Relaxed structures from a DFT study of Zr on Mo's site at the top of the slip by 1/2[1-11] on (110) in Mo (Im-3m)

They can include metastable forms and reference structures, such as a clean host or a free molecule. Learned potentials proposed many of the starting structures, and made any amorphous part.

A guest at one site (Mo119Zr), relaxed in r2SCAN with the slip held:
120
Lattice="7.2765 -5.1453 0 1.8191 10.2905 0 0.4548 -1.2863 22.4573" pbc="T T T"
Mo 5.458 -3.859 1.022
Mo 1.819 -1.285 1.021
Mo 4.547 -1.287 1.023
Mo 7.278 -1.286 1.021
Mo 0.909 1.286 1.022
Mo 3.639 1.287 1.022
Mo 6.367 1.285 1.025
Mo 2.728 3.859 1.022
Mo 5.457 3.86 1.018
Mo 8.185 3.858 1.021
Mo 1.82 6.432 1.018
Mo 4.548 6.431 1.024
Mo 7.277 -5.145 3.248
Mo 3.638 -2.571 3.243
Mo 6.367 -2.573 3.246
Mo 2.728 0 3.246
Mo 5.458 0 3.242
Mo 8.187 -0.002 3.249
Mo 1.819 2.573 3.247
Mo 4.545 2.573 3.248
Mo 7.276 2.573 3.242
Mo 3.64 5.146 3.242
Mo 6.369 5.144 3.249
Mo 2.727 7.719 3.249
Mo 5.458 -3.857 5.467
Mo 1.825 -1.289 5.468
Mo 4.547 -1.287 5.471
Mo 7.271 -1.284 5.468
Mo 0.909 1.287 5.472
Mo 3.638 1.285 5.467
Mo 6.366 1.29 5.469
Mo 2.723 3.853 5.478
Mo 5.458 3.859 5.474
Mo 8.192 3.864 5.479
Mo 1.82 6.432 5.469
Mo 4.548 6.428 5.469
Mo 7.272 -5.167 7.676
Mo 3.651 -2.577 7.674
Mo 6.369 -2.575 7.7
Mo 2.727 0.003 7.698
Mo 5.445 0.004 7.674
Mo 8.177 0.008 7.688
Mo 1.824 2.594 7.676
Mo 4.544 2.577 7.688
Mo 7.274 2.564 7.687
Mo 6.371 5.141 7.688
Mo 3.64 5.154 7.688
Mo 2.737 7.71 7.688
Mo 5.397 -3.864 9.949
Mo 1.855 -1.403 9.904
Mo 4.547 -1.285 9.906
Mo 7.241 -1.171 9.905
Mo 3.699 1.294 9.947
Mo 6.349 1.307 9.905
Mo 8.18 3.822 9.918
Mo 2.734 3.895 9.918
Mo 5.458 3.86 9.91
Mo 1.819 6.43 9.931
Mo 4.565 6.412 9.905
Zr 0.912 1.284 10.025
Mo 3.175 -1.264 12.344
Mo 5.918 -1.307 12.345
Mo 1.374 3.837 12.348
Mo 4.099 3.856 12.347
Mo 6.817 3.861 12.349
Mo 2.263 9.027 12.349
Mo 5.026 1.28 12.373
Mo 7.733 1.276 12.351
Mo 3.184 6.44 12.351
Mo 5.891 6.435 12.372
Mo 6.782 -3.871 12.459
Mo 2.313 1.303 12.459
Mo 4.987 -2.559 14.594
Mo 7.725 -2.562 14.606
Mo 1.37 -0.01 14.606
Mo 4.108 -0.013 14.594
Mo 6.83 -0.006 14.58
Mo 3.185 2.573 14.588
Mo 5.917 2.574 14.581
Mo 8.639 2.575 14.575
Mo 2.276 5.142 14.575
Mo 4.998 5.144 14.582
Mo 7.729 5.144 14.587
Mo 4.085 7.724 14.578
Mo 6.817 -3.858 16.808
Mo 3.182 -1.287 16.812
Mo 5.913 -1.285 16.811
Mo 2.278 1.286 16.807
Mo 5.004 1.285 16.802
Mo 7.733 1.285 16.799
Mo 1.368 3.858 16.805
Mo 4.096 3.861 16.805
Mo 6.82 3.856 16.806
Mo 3.182 6.432 16.8
Mo 5.911 6.433 16.801
Mo 2.271 9.005 16.804
Mo 5.001 -2.573 19.033
Mo 7.733 -2.572 19.031
Mo 1.362 -0.001 19.033
Mo 4.094 0.001 19.032
Mo 6.822 0.001 19.03
Mo 3.185 2.572 19.033
Mo 5.915 2.573 19.029
Mo 8.642 2.571 19.031
Mo 2.273 5.147 19.029
Mo 5 5.145 19.03
Mo 7.73 5.146 19.031
Mo 4.093 7.717 19.029
Mo 6.821 -3.859 21.255
Mo 3.182 -1.287 21.255
Mo 5.913 -1.285 21.254
Mo 2.275 1.287 21.254
Mo 5.004 1.286 21.257
Mo 7.732 1.288 21.252
Mo 1.364 3.859 21.255
Mo 4.094 3.859 21.251
Mo 6.82 3.858 21.253
Mo 3.183 6.43 21.255
Mo 5.912 6.432 21.255
Mo 2.274 9.005 21.253

A guest at one site (Mo119Zr), relaxed in r2SCAN with the slip held:
120
Lattice="7.2765 -5.1453 0 1.8191 10.2905 0 0.4548 -1.2863 22.4573" pbc="T T T"
Mo 5.457 -3.859 1.018
Mo 1.819 -1.286 1.017
Mo 4.548 -1.287 1.016
Mo 7.279 -1.288 1.022
Mo 0.91 1.286 1.02
Mo 3.637 1.288 1.021
Mo 6.366 1.284 1.015
Mo 2.729 3.861 1.015
Mo 5.459 3.857 1.021
Mo 8.185 3.859 1.02
Mo 1.817 6.433 1.021
Mo 4.547 6.432 1.016
Mo 7.276 -5.145 3.239
Mo 3.638 -2.572 3.239
Mo 6.364 -2.571 3.239
Mo 2.733 -0.003 3.238
Mo 5.459 0.001 3.243
Mo 8.186 0 3.247
Mo 4.548 2.573 3.246
Mo 3.637 5.144 3.243
Mo 6.362 5.149 3.238
Mo 2.732 7.716 3.239
Mo 1.818 2.569 3.253
Mo 7.278 2.576 3.253
Mo 0.927 1.307 5.437
Mo 8.169 3.837 5.438
Mo 5.449 -3.853 5.467
Mo 1.827 -1.292 5.467
Mo 4.549 -1.29 5.463
Mo 7.275 -1.281 5.473
Mo 3.647 1.284 5.472
Mo 6.36 1.278 5.474
Mo 2.735 3.868 5.474
Mo 5.448 3.861 5.472
Mo 1.821 6.426 5.473
Mo 4.546 6.436 5.463
Zr 7.276 -5.145 7.719
Mo 3.638 -2.573 7.709
Mo 6.353 -2.53 7.707
Mo 2.78 -0.001 7.7
Mo 5.453 -0.011 7.698
Mo 8.186 0 7.698
Mo 1.835 2.59 7.698
Mo 4.548 2.573 7.696
Mo 7.261 2.555 7.698
Mo 6.316 5.147 7.699
Mo 3.643 5.157 7.699
Mo 2.742 7.675 7.707
Mo 4.557 -1.297 9.945
Mo 7.281 -1.29 9.922
Mo 3.656 1.274 9.921
Mo 6.357 1.282 9.915
Mo 2.739 3.866 9.916
Mo 5.44 3.87 9.92
Mo 1.813 6.434 9.922
Mo 4.54 6.442 9.945
Mo 5.447 -3.854 9.957
Mo 1.829 -1.293 9.956
Mo 0.947 1.296 10.001
Mo 8.15 3.851 10.001
Mo 5 1.283 12.346
Mo 7.739 1.287 12.348
Mo 1.357 3.858 12.346
Mo 4.096 3.862 12.348
Mo 6.805 -3.871 12.393
Mo 3.18 -1.286 12.376
Mo 5.907 -1.28 12.361
Mo 2.269 1.306 12.37
Mo 6.826 3.839 12.37
Mo 3.188 6.426 12.36
Mo 5.916 6.431 12.38
Mo 2.289 9.016 12.396
Mo 5.001 -2.572 14.588
Mo 7.728 -2.571 14.583
Mo 1.365 -0.001 14.59
Mo 4.092 0 14.58
Mo 6.821 0 14.575
Mo 3.183 2.574 14.576
Mo 5.912 2.571 14.577
Mo 8.644 2.571 14.582
Mo 2.274 5.145 14.576
Mo 5.004 5.145 14.578
Mo 7.731 5.146 14.592
Mo 4.095 7.717 14.589
Mo 6.821 -3.859 16.803
Mo 3.183 -1.286 16.803
Mo 5.912 -1.284 16.801
Mo 2.275 1.289 16.802
Mo 5.003 1.286 16.798
Mo 7.731 1.285 16.799
Mo 1.364 3.86 16.798
Mo 4.093 3.859 16.799
Mo 6.821 3.856 16.8
Mo 3.184 6.429 16.799
Mo 5.912 6.432 16.804
Mo 2.275 9.004 16.805
Mo 5.003 -2.572 19.027
Mo 7.732 -2.571 19.028
Mo 1.364 -0.001 19.028
Mo 4.094 0.001 19.028
Mo 6.822 0 19.025
Mo 3.183 2.572 19.025
Mo 5.912 2.573 19.027
Mo 8.64 2.571 19.026
Mo 2.274 5.145 19.027
Mo 5.002 5.144 19.026
Mo 7.731 5.146 19.029
Mo 4.093 7.718 19.028
Mo 6.822 -3.859 21.25
Mo 5.002 1.286 21.247
Mo 7.732 1.287 21.25
Mo 1.364 3.859 21.246
Mo 6.821 3.859 21.25
Mo 3.182 6.431 21.25
Mo 3.184 -1.286 21.251
Mo 5.913 -1.286 21.253
Mo 2.275 1.286 21.251
Mo 4.093 3.859 21.252
Mo 5.912 6.432 21.252
Mo 2.274 9.005 21.251

A guest at one site (Mo119Zr), relaxed in r2SCAN with the slip held:
120
Lattice="7.2765 -5.1453 0 1.8191 10.2905 0 0.4548 -1.2863 22.4573" pbc="T T T"
Mo 5.452 -3.856 1.01
Mo 1.823 -1.289 1.011
Mo 4.547 -1.286 1.011
Mo 7.272 -1.283 1.011
Mo 0.91 1.286 1.011
Mo 3.644 1.283 1.01
Mo 6.369 1.288 1.018
Mo 2.726 3.855 1.026
Mo 5.457 3.859 1.02
Mo 8.188 3.862 1.026
Mo 1.819 6.432 1.021
Mo 4.547 6.43 1.018
Mo 7.259 -5.168 3.209
Mo 3.639 -2.571 3.234
Mo 6.359 -2.567 3.237
Mo 2.736 -0.006 3.237
Mo 5.457 -0.002 3.234
Mo 8.184 0.006 3.248
Mo 1.837 2.596 3.209
Mo 4.555 2.572 3.247
Mo 7.27 2.564 3.249
Mo 6.36 5.145 3.247
Mo 3.646 5.154 3.249
Mo 2.731 7.711 3.248
Mo 5.406 -3.855 5.481
Mo 1.838 -1.331 5.484
Mo 4.548 -1.287 5.484
Mo 7.258 -1.241 5.484
Zr 0.909 1.287 5.488
Mo 3.69 1.282 5.481
Mo 6.359 1.276 5.481
Mo 8.173 3.841 5.483
Mo 2.743 3.876 5.483
Mo 5.457 3.859 5.482
Mo 1.819 6.432 5.481
Mo 4.555 6.442 5.481
Mo 3.635 -2.569 7.725
Mo 6.357 -2.568 7.729
Mo 2.738 -0.004 7.728
Mo 5.46 -0.003 7.724
Mo 8.182 0.006 7.709
Mo 4.559 2.571 7.711
Mo 7.27 2.564 7.706
Mo 6.356 5.148 7.71
Mo 3.645 5.154 7.706
Mo 2.733 7.711 7.709
Mo 7.255 -5.166 7.755
Mo 1.84 2.593 7.755
Mo 5.443 -3.849 9.95
Mo 1.818 -1.284 9.943
Mo 4.549 -1.288 9.944
Mo 7.278 -1.286 9.942
Mo 3.653 1.276 9.948
Mo 6.373 1.285 9.934
Mo 2.726 3.856 9.912
Mo 5.457 3.86 9.923
Mo 8.189 3.861 9.911
Mo 1.819 6.432 9.925
Mo 4.541 6.433 9.934
Mo 0.909 1.286 9.952
Mo 6.822 -3.859 12.371
Mo 3.185 -1.284 12.37
Mo 5.909 -1.288 12.367
Mo 2.275 1.286 12.367
Mo 5.004 1.29 12.368
Mo 7.73 1.287 12.357
Mo 1.366 3.862 12.352
Mo 4.094 3.853 12.35
Mo 6.821 3.865 12.352
Mo 3.184 6.43 12.358
Mo 5.911 6.428 12.367
Mo 2.273 9.002 12.351
Mo 5.002 -2.572 14.581
Mo 7.733 -2.572 14.578
Mo 1.363 -0.001 14.58
Mo 4.093 0 14.58
Mo 6.824 -0.002 14.578
Mo 3.182 2.574 14.578
Mo 5.912 2.573 14.576
Mo 8.639 2.572 14.575
Mo 2.275 5.145 14.574
Mo 5.003 5.146 14.577
Mo 7.733 5.144 14.576
Mo 4.091 7.72 14.576
Mo 6.822 -3.859 16.797
Mo 3.183 -1.286 16.798
Mo 5.913 -1.286 16.796
Mo 2.274 1.286 16.797
Mo 5.004 1.287 16.798
Mo 7.732 1.287 16.794
Mo 1.365 3.86 16.798
Mo 4.092 3.858 16.795
Mo 6.821 3.859 16.797
Mo 3.183 6.431 16.797
Mo 5.911 6.43 16.796
Mo 2.274 9.004 16.796
Mo 5.003 -2.573 19.024
Mo 7.732 -2.572 19.023
Mo 1.364 0 19.023
Mo 4.094 0 19.023
Mo 6.822 0 19.025
Mo 3.184 2.573 19.024
Mo 5.912 2.573 19.02
Mo 8.641 2.572 19.023
Mo 2.274 5.146 19.02
Mo 5.002 5.145 19.025
Mo 7.731 5.144 19.022
Mo 4.092 7.718 19.023
Mo 6.822 -3.859 21.246
Mo 3.183 -1.286 21.246
Mo 5.913 -1.287 21.243
Mo 2.274 1.286 21.249
Mo 7.731 1.285 21.244
Mo 4.093 3.86 21.244
Mo 6.823 3.858 21.25
Mo 5.912 6.432 21.243
Mo 2.273 9.004 21.249
Mo 5.001 1.287 21.25
Mo 1.367 3.858 21.25
Mo 3.182 6.433 21.25

A guest at one site (Mo119Zr), relaxed in r2SCAN with the slip held:
120
Lattice="7.2765 -5.1453 0 1.8191 10.2905 0 0.4548 -1.2863 22.4573" pbc="T T T"
Mo 5.448 -3.852 1.006
Mo 1.828 -1.293 1.006
Mo 4.547 -1.288 1.006
Mo 7.274 -1.279 1.019
Mo 0.926 1.31 0.979
Mo 3.645 1.286 1.019
Mo 6.36 1.277 1.021
Mo 8.17 3.835 0.98
Mo 2.736 3.868 1.021
Mo 5.451 3.859 1.019
Mo 1.822 6.425 1.019
Mo 4.549 6.433 1.006
Zr 7.276 -5.145 3.254
Mo 3.638 -2.573 3.253
Mo 6.349 -2.526 3.253
Mo 2.778 -0.003 3.252
Mo 5.449 -0.01 3.254
Mo 8.186 0 3.253
Mo 1.832 2.591 3.254
Mo 4.548 2.573 3.254
Mo 7.263 2.554 3.254
Mo 6.317 5.149 3.252
Mo 3.647 5.155 3.254
Mo 2.747 7.671 3.253
Mo 5.449 -3.853 5.502
Mo 1.828 -1.292 5.502
Mo 4.548 -1.289 5.502
Mo 7.273 -1.279 5.489
Mo 0.928 1.311 5.527
Mo 3.645 1.287 5.49
Mo 6.36 1.276 5.487
Mo 8.168 3.835 5.527
Mo 2.735 3.869 5.487
Mo 5.451 3.859 5.49
Mo 1.822 6.425 5.489
Mo 4.548 6.433 5.502
Mo 7.277 -5.145 7.72
Mo 3.638 -2.573 7.723
Mo 6.364 -2.569 7.72
Mo 2.734 -0.004 7.72
Mo 5.458 0.002 7.714
Mo 8.186 0 7.709
Mo 1.817 2.57 7.705
Mo 4.548 2.573 7.71
Mo 7.279 2.575 7.705
Mo 3.637 5.143 7.714
Mo 6.362 5.149 7.72
Mo 2.732 7.714 7.72
Mo 5.458 -3.859 9.934
Mo 1.819 -1.287 9.933
Mo 4.55 -1.287 9.936
Mo 7.278 -1.286 9.928
Mo 0.911 1.289 9.93
Mo 3.635 1.291 9.929
Mo 6.366 1.286 9.938
Mo 2.731 3.86 9.937
Mo 5.46 3.854 9.928
Mo 8.185 3.856 9.93
Mo 1.817 6.432 9.928
Mo 4.545 6.431 9.937
Mo 6.824 -3.861 12.356
Mo 3.183 -1.288 12.357
Mo 5.915 -1.285 12.358
Mo 2.277 1.285 12.359
Mo 5.003 1.283 12.359
Mo 7.731 1.289 12.362
Mo 1.363 3.857 12.359
Mo 4.093 3.862 12.36
Mo 6.819 3.861 12.356
Mo 3.181 6.429 12.356
Mo 5.912 6.435 12.359
Mo 2.273 9.005 12.358
Mo 5.004 -2.573 14.573
Mo 7.733 -2.572 14.576
Mo 1.365 -0.001 14.574
Mo 4.094 -0.001 14.576
Mo 6.822 0 14.574
Mo 3.184 2.572 14.574
Mo 5.911 2.574 14.576
Mo 8.639 2.573 14.574
Mo 2.274 5.145 14.577
Mo 5.002 5.145 14.573
Mo 7.731 5.146 14.575
Mo 4.092 7.718 14.575
Mo 6.823 -3.859 16.792
Mo 3.184 -1.286 16.792
Mo 5.913 -1.286 16.795
Mo 2.274 1.286 16.794
Mo 5.003 1.286 16.791
Mo 7.731 1.287 16.794
Mo 1.364 3.858 16.791
Mo 4.092 3.859 16.796
Mo 6.821 3.859 16.792
Mo 3.182 6.431 16.792
Mo 5.912 6.432 16.793
Mo 2.274 9.005 16.793
Mo 5.002 -2.573 19.016
Mo 7.733 -2.574 19.023
Mo 1.365 0 19.021
Mo 4.092 0.002 19.023
Mo 6.821 -0.001 19.017
Mo 3.184 2.574 19.018
Mo 5.914 2.571 19.023
Mo 8.64 2.572 19.021
Mo 2.272 5.147 19.023
Mo 5.002 5.145 19.016
Mo 7.731 5.145 19.018
Mo 4.093 7.718 19.018
Mo 6.817 -3.856 21.239
Mo 3.188 -1.289 21.238
Mo 5.914 -1.284 21.246
Mo 5.002 1.286 21.249
Mo 1.365 3.859 21.249
Mo 4.092 3.857 21.245
Mo 6.817 3.862 21.239
Mo 3.188 6.428 21.238
Mo 5.912 6.432 21.237
Mo 2.274 9.004 21.239
Mo 2.272 1.283 21.254
Mo 7.733 1.289 21.254

A guest at one site (Mo119Zr), relaxed in r2SCAN with the slip held:
120
Lattice="7.2765 -5.1453 0 1.8191 10.2905 0 0.4548 -1.2863 22.4573" pbc="T T T"
Mo 5.408 -3.856 1.025
Mo 1.838 -1.332 1.025
Mo 4.548 -1.286 1.025
Mo 7.257 -1.24 1.026
Zr 0.91 1.287 1.024
Mo 3.688 1.284 1.026
Mo 6.359 1.277 1.026
Mo 8.173 3.84 1.026
Mo 2.742 3.878 1.026
Mo 5.457 3.859 1.026
Mo 1.819 6.432 1.025
Mo 4.556 6.441 1.026
Mo 7.259 -5.169 3.298
Mo 3.64 -2.571 3.272
Mo 6.358 -2.566 3.272
Mo 2.737 -0.006 3.271
Mo 5.456 -0.002 3.272
Mo 8.183 0.007 3.259
Mo 1.837 2.597 3.298
Mo 4.554 2.573 3.26
Mo 7.27 2.563 3.257
Mo 6.361 5.145 3.26
Mo 3.645 5.155 3.257
Mo 2.731 7.711 3.259
Mo 5.453 -3.856 5.499
Mo 1.823 -1.29 5.498
Mo 4.548 -1.287 5.499
Mo 7.272 -1.282 5.498
Mo 0.91 1.286 5.497
Mo 3.643 1.284 5.498
Mo 6.368 1.289 5.492
Mo 2.725 3.856 5.483
Mo 5.457 3.859 5.488
Mo 8.189 3.862 5.483
Mo 1.819 6.432 5.488
Mo 4.546 6.429 5.492
Mo 7.277 -5.146 7.71
Mo 3.638 -2.573 7.715
Mo 6.367 -2.573 7.713
Mo 2.728 0.001 7.714
Mo 5.457 0 7.715
Mo 8.188 -0.001 7.709
Mo 1.819 2.573 7.711
Mo 4.545 2.575 7.709
Mo 7.276 2.572 7.715
Mo 3.639 5.146 7.715
Mo 6.369 5.143 7.709
Mo 2.727 7.718 7.709
Mo 5.458 -3.859 9.928
Mo 1.819 -1.287 9.93
Mo 4.547 -1.287 9.928
Mo 7.278 -1.284 9.929
Mo 0.908 1.286 9.929
Mo 3.638 1.289 9.93
Mo 6.366 1.288 9.925
Mo 2.728 3.858 9.93
Mo 5.458 3.859 9.934
Mo 8.186 3.858 9.929
Mo 1.82 6.433 9.935
Mo 4.55 6.428 9.925
Mo 6.822 -3.86 12.354
Mo 3.184 -1.286 12.355
Mo 5.912 -1.287 12.353
Mo 2.275 1.287 12.354
Mo 5.003 1.287 12.355
Mo 7.731 1.284 12.354
Mo 1.364 3.858 12.357
Mo 4.092 3.86 12.355
Mo 6.822 3.859 12.358
Mo 3.183 6.433 12.357
Mo 5.911 6.431 12.352
Mo 2.274 9.005 12.354
Mo 5.003 -2.573 14.571
Mo 7.732 -2.573 14.571
Mo 1.364 0 14.571
Mo 4.094 0.001 14.57
Mo 6.822 0 14.573
Mo 3.183 2.573 14.572
Mo 5.912 2.573 14.568
Mo 8.641 2.572 14.572
Mo 2.274 5.146 14.569
Mo 5.002 5.145 14.573
Mo 7.731 5.145 14.57
Mo 4.093 7.718 14.571
Mo 6.822 -3.859 16.788
Mo 3.184 -1.286 16.788
Mo 5.912 -1.286 16.786
Mo 2.274 1.286 16.791
Mo 5.001 1.288 16.792
Mo 7.73 1.285 16.788
Mo 1.366 3.858 16.793
Mo 4.094 3.86 16.788
Mo 6.823 3.858 16.792
Mo 3.182 6.433 16.793
Mo 5.912 6.432 16.786
Mo 2.274 9.004 16.791
Mo 5.002 -2.573 19.011
Mo 7.727 -2.569 19.012
Mo 1.365 0 19.011
Mo 4.098 -0.003 19.011
Mo 6.823 0.002 19.019
Mo 3.181 2.57 19.026
Mo 5.912 2.573 19.021
Mo 8.643 2.575 19.026
Mo 2.274 5.145 19.022
Mo 5.002 5.143 19.018
Mo 7.726 5.148 19.012
Mo 4.097 7.714 19.012
Mo 6.813 -3.853 21.235
Mo 3.193 -1.293 21.234
Mo 5.911 -1.288 21.235
Mo 2.291 1.311 21.208
Mo 5.009 1.287 21.247
Mo 7.724 1.277 21.25
Mo 1.362 3.866 21.248
Mo 4.1 3.868 21.249
Mo 6.815 3.859 21.247
Mo 3.186 6.425 21.247
Mo 5.913 6.433 21.235
Mo 2.257 8.98 21.208
